Relaxed structures from a DFT study of these cases:
- a 2-atom Sb cluster on Cu(111)
- a single Sb adatom on Cu(111)
- a 3-atom Sb cluster on Cu(111)
- a 4-atom Sb cluster on Cu(111)

They can include metastable forms and reference structures, such as a clean host or a free molecule. Learned potentials proposed many of the starting structures, and made any amorphous part.

A slab (Cu64Sb3), relaxed in RPBE with the first 32 atoms held:
67
Lattice="10.3891 0 0 5.1946 8.9972 0 0 0 25.4805" pbc="T T F"
Cu 1.299 0.75 2.063
Cu 3.896 0.75 2.063
Cu 6.493 0.75 2.063
Cu 9.091 0.75 2.063
Cu 2.598 2.999 2.063
Cu 5.194 2.999 2.063
Cu 7.792 2.999 2.063
Cu 10.389 2.999 2.063
Cu 3.896 5.249 2.063
Cu 6.493 5.249 2.063
Cu 9.091 5.249 2.063
Cu 11.688 5.249 2.063
Cu 5.194 7.498 2.063
Cu 7.792 7.498 2.063
Cu 10.389 7.498 2.063
Cu 12.987 7.498 2.063
Cu 2.598 1.5 4.184
Cu 5.194 1.5 4.184
Cu 7.792 1.5 4.184
Cu 10.389 1.5 4.184
Cu 3.896 3.749 4.184
Cu 6.493 3.749 4.184
Cu 9.091 3.749 4.184
Cu 11.688 3.749 4.184
Cu 5.194 5.998 4.184
Cu 7.792 5.998 4.184
Cu 10.389 5.998 4.184
Cu 12.987 5.998 4.184
Cu 6.493 8.248 4.184
Cu 9.091 8.248 4.184
Cu 11.688 8.248 4.184
Cu 14.286 8.248 4.184
Cu 7.796 0.006 6.267
Cu 10.384 0.006 6.267
Cu 3.896 2.253 6.264
Cu 6.51 2.259 6.287
Cu 9.09 2.266 6.3
Cu 11.67 2.259 6.287
Cu 5.202 4.499 6.267
Cu 7.806 4.49 6.3
Cu 10.374 4.49 6.3
Cu 12.978 4.499 6.267
Cu 3.895 6.748 6.275
Cu 6.496 6.741 6.267
Cu 9.09 6.728 6.287
Cu 11.684 6.741 6.267
Cu 7.788 8.995 6.264
Cu 10.392 8.995 6.264
Cu 3.896 0.75 8.35
Cu 3.895 5.255 8.345
Cu 5.188 7.494 8.345
Cu 12.992 7.494 8.345
Cu 1.313 0.729 8.354
Cu 6.478 0.729 8.354
Cu 9.09 0.717 8.367
Cu 2.622 2.996 8.355
Cu 5.169 2.996 8.355
Cu 6.465 5.265 8.367
Cu 11.715 5.264 8.368
Cu 7.781 7.521 8.354
Cu 10.399 7.521 8.354
Cu 7.751 2.975 8.451
Cu 10.43 2.975 8.451
Cu 9.09 5.296 8.451
Sb 9.089 2.026 10.67
Sb 7.598 4.61 10.669
Sb 10.582 4.61 10.67

A slab (Cu64Sb3), relaxed in PBEsol with the first 32 atoms held:
67
Lattice="10.08 0 0 5.04 8.7295 0 0 0 24.7222" pbc="T T F"
Cu 1.26 0.728 2.002
Cu 3.78 0.728 2.002
Cu 6.3 0.728 2.002
Cu 8.82 0.728 2.002
Cu 2.52 2.91 2.002
Cu 5.04 2.91 2.002
Cu 7.56 2.91 2.002
Cu 10.08 2.91 2.002
Cu 3.78 5.093 2.002
Cu 6.3 5.093 2.002
Cu 8.82 5.093 2.002
Cu 11.34 5.093 2.002
Cu 5.04 7.275 2.002
Cu 7.56 7.275 2.002
Cu 10.08 7.275 2.002
Cu 12.6 7.275 2.002
Cu 2.52 1.455 4.06
Cu 5.04 1.455 4.06
Cu 7.56 1.455 4.06
Cu 10.08 1.455 4.06
Cu 3.78 3.637 4.06
Cu 6.3 3.637 4.06
Cu 8.82 3.637 4.06
Cu 11.34 3.637 4.06
Cu 5.04 5.819 4.06
Cu 7.56 5.819 4.06
Cu 10.08 5.819 4.06
Cu 12.6 5.819 4.06
Cu 6.3 8.002 4.06
Cu 8.82 8.002 4.06
Cu 11.34 8.002 4.06
Cu 13.861 8.002 4.06
Cu 7.556 0.001 6.084
Cu 10.076 0.001 6.084
Cu 3.776 2.184 6.092
Cu 6.308 2.187 6.105
Cu 8.816 2.193 6.113
Cu 11.324 2.188 6.104
Cu 5.039 4.361 6.084
Cu 7.567 4.357 6.113
Cu 10.066 4.357 6.113
Cu 12.594 4.362 6.084
Cu 6.299 6.544 6.084
Cu 8.816 6.531 6.104
Cu 11.334 6.544 6.084
Cu 13.856 6.545 6.098
Cu 7.554 8.726 6.091
Cu 10.079 8.726 6.091
Cu 1.267 0.708 8.125
Cu 3.776 0.726 8.116
Cu 6.286 0.708 8.125
Cu 8.816 0.682 8.112
Cu 2.537 2.907 8.125
Cu 5.016 2.907 8.125
Cu 3.776 5.096 8.113
Cu 6.258 5.112 8.112
Cu 11.374 5.112 8.112
Cu 5.031 7.27 8.113
Cu 7.547 7.29 8.125
Cu 10.086 7.29 8.125
Cu 12.601 7.27 8.113
Cu 7.52 2.887 8.194
Cu 10.112 2.887 8.193
Cu 8.816 5.132 8.193
Sb 8.818 1.929 10.344
Sb 7.34 4.491 10.344
Sb 10.294 4.489 10.344

A slab (Cu64Sb4), relaxed in r2SCAN+rVV10 with the first 32 atoms held:
68
Lattice="10.0709 0 0 5.0354 8.7217 0 0 0 24.7" pbc="T T F"
Cu 1.259 0.727 2
Cu 3.777 0.727 2
Cu 6.294 0.727 2
Cu 8.812 0.727 2
Cu 2.518 2.907 2
Cu 5.035 2.907 2
Cu 7.553 2.907 2
Cu 10.071 2.907 2
Cu 3.777 5.088 2
Cu 6.294 5.088 2
Cu 8.812 5.088 2
Cu 11.33 5.088 2
Cu 5.035 7.268 2
Cu 7.553 7.268 2
Cu 10.071 7.268 2
Cu 12.589 7.268 2
Cu 2.518 1.454 4.056
Cu 5.035 1.454 4.056
Cu 7.553 1.454 4.056
Cu 10.071 1.454 4.056
Cu 3.777 3.634 4.056
Cu 6.294 3.634 4.056
Cu 8.812 3.634 4.056
Cu 11.33 3.634 4.056
Cu 5.035 5.814 4.056
Cu 7.553 5.814 4.056
Cu 10.071 5.814 4.056
Cu 12.589 5.814 4.056
Cu 6.294 7.995 4.056
Cu 8.812 7.995 4.056
Cu 11.33 7.995 4.056
Cu 13.848 7.995 4.056
Cu 1.265 2.178 6.085
Cu 3.773 2.179 6.09
Cu 6.289 2.188 6.088
Cu 8.811 2.179 6.101
Cu 2.525 4.365 6.094
Cu 5.035 4.37 6.105
Cu 7.55 4.363 6.083
Cu 10.072 4.367 6.085
Cu 3.784 6.537 6.105
Cu 6.287 6.537 6.107
Cu 8.797 6.542 6.096
Cu 11.326 6.539 6.09
Cu 5.037 8.718 6.084
Cu 7.546 8.709 6.096
Cu 10.062 8.717 6.102
Cu 12.592 8.714 6.088
Cu 3.779 0.722 8.125
Cu 6.289 0.724 8.113
Cu 8.8 0.745 8.129
Cu 1.268 0.776 8.122
Cu 2.515 2.912 8.12
Cu 5.024 2.862 8.125
Cu 7.564 2.887 8.129
Cu 10.075 2.91 8.11
Cu 6.313 5.053 8.141
Cu 8.859 5.072 8.122
Cu 11.332 5.083 8.12
Cu 5.015 7.3 8.141
Cu 10.068 7.273 8.125
Cu 12.543 7.281 8.124
Cu 3.76 5.078 8.18
Cu 7.57 7.279 8.181
Sb 7.709 5.657 10.348
Sb 6.231 8.212 10.348
Sb 5.085 4.144 10.351
Sb 13.683 6.694 10.351

A slab (Cu64Sb4), relaxed in RPBE with the first 32 atoms held:
68
Lattice="10.3891 0 0 5.1946 8.9972 0 0 0 25.4805" pbc="T T F"
Cu 1.299 0.75 2.063
Cu 3.896 0.75 2.063
Cu 6.493 0.75 2.063
Cu 9.091 0.75 2.063
Cu 2.598 2.999 2.063
Cu 5.194 2.999 2.063
Cu 7.792 2.999 2.063
Cu 10.389 2.999 2.063
Cu 3.896 5.249 2.063
Cu 6.493 5.249 2.063
Cu 9.091 5.249 2.063
Cu 11.688 5.249 2.063
Cu 5.194 7.498 2.063
Cu 7.792 7.498 2.063
Cu 10.389 7.498 2.063
Cu 12.987 7.498 2.063
Cu 2.598 1.5 4.184
Cu 5.194 1.5 4.184
Cu 7.792 1.5 4.184
Cu 10.389 1.5 4.184
Cu 3.896 3.749 4.184
Cu 6.493 3.749 4.184
Cu 9.091 3.749 4.184
Cu 11.688 3.749 4.184
Cu 5.194 5.998 4.184
Cu 7.792 5.998 4.184
Cu 10.389 5.998 4.184
Cu 12.987 5.998 4.184
Cu 6.493 8.248 4.184
Cu 9.091 8.248 4.184
Cu 11.688 8.248 4.184
Cu 14.286 8.248 4.184
Cu 1.304 2.242 6.273
Cu 3.893 2.25 6.277
Cu 9.088 2.248 6.282
Cu 6.484 2.258 6.276
Cu 2.605 4.503 6.281
Cu 5.194 4.509 6.293
Cu 7.788 4.502 6.27
Cu 10.386 4.507 6.273
Cu 3.904 6.742 6.293
Cu 6.485 6.743 6.296
Cu 9.073 6.748 6.285
Cu 11.687 6.746 6.277
Cu 5.196 8.992 6.27
Cu 7.783 8.982 6.285
Cu 10.379 8.991 6.283
Cu 12.99 8.985 6.276
Cu 10.393 3.002 8.349
Cu 3.901 0.747 8.366
Cu 6.487 0.746 8.352
Cu 1.309 0.793 8.384
Cu 9.077 0.771 8.37
Cu 2.592 3.002 8.363
Cu 5.182 2.958 8.385
Cu 7.804 2.976 8.369
Cu 3.877 5.237 8.435
Cu 6.513 5.211 8.385
Cu 9.133 5.236 8.383
Cu 11.687 5.243 8.363
Cu 5.172 7.533 8.385
Cu 7.812 7.51 8.437
Cu 10.389 7.503 8.366
Cu 12.945 7.508 8.385
Sb 5.264 4.324 10.652
Sb 7.901 5.845 10.65
Sb 14.168 6.896 10.652
Sb 6.413 8.421 10.651

A slab (Cu64Sb4), relaxed in PBEsol with the first 32 atoms held:
68
Lattice="10.08 0 0 5.04 8.7295 0 0 0 24.7222" pbc="T T F"
Cu 1.26 0.728 2.002
Cu 3.78 0.728 2.002
Cu 6.3 0.728 2.002
Cu 8.82 0.728 2.002
Cu 2.52 2.91 2.002
Cu 5.04 2.91 2.002
Cu 7.56 2.91 2.002
Cu 10.08 2.91 2.002
Cu 3.78 5.093 2.002
Cu 6.3 5.093 2.002
Cu 8.82 5.093 2.002
Cu 11.34 5.093 2.002
Cu 5.04 7.275 2.002
Cu 7.56 7.275 2.002
Cu 10.08 7.275 2.002
Cu 12.6 7.275 2.002
Cu 2.52 1.455 4.06
Cu 5.04 1.455 4.06
Cu 7.56 1.455 4.06
Cu 10.08 1.455 4.06
Cu 3.78 3.637 4.06
Cu 6.3 3.637 4.06
Cu 8.82 3.637 4.06
Cu 11.34 3.637 4.06
Cu 5.04 5.819 4.06
Cu 7.56 5.819 4.06
Cu 10.08 5.819 4.06
Cu 12.6 5.819 4.06
Cu 6.3 8.002 4.06
Cu 8.82 8.002 4.06
Cu 11.34 8.002 4.06
Cu 13.861 8.002 4.06
Cu 1.265 2.181 6.09
Cu 3.775 2.18 6.096
Cu 6.295 2.188 6.094
Cu 8.818 2.181 6.108
Cu 2.526 4.368 6.1
Cu 5.039 4.372 6.109
Cu 7.557 4.367 6.089
Cu 10.081 4.37 6.09
Cu 3.786 6.542 6.109
Cu 6.293 6.543 6.109
Cu 8.806 6.547 6.101
Cu 11.336 6.544 6.095
Cu 5.04 8.726 6.089
Cu 7.553 8.718 6.101
Cu 10.07 8.724 6.107
Cu 12.603 8.722 6.094
Cu 3.78 0.722 8.134
Cu 6.294 0.724 8.119
Cu 8.809 0.743 8.14
Cu 1.269 0.778 8.127
Cu 2.518 2.914 8.13
Cu 5.029 2.861 8.13
Cu 7.568 2.892 8.14
Cu 10.084 2.912 8.116
Cu 6.315 5.061 8.143
Cu 8.867 5.075 8.128
Cu 11.342 5.089 8.13
Cu 5.02 7.303 8.143
Cu 10.075 7.278 8.134
Cu 12.552 7.289 8.13
Cu 3.76 5.081 8.184
Cu 7.578 7.285 8.185
Sb 5.093 4.155 10.342
Sb 7.706 5.659 10.338
Sb 13.703 6.699 10.342
Sb 6.232 8.21 10.339
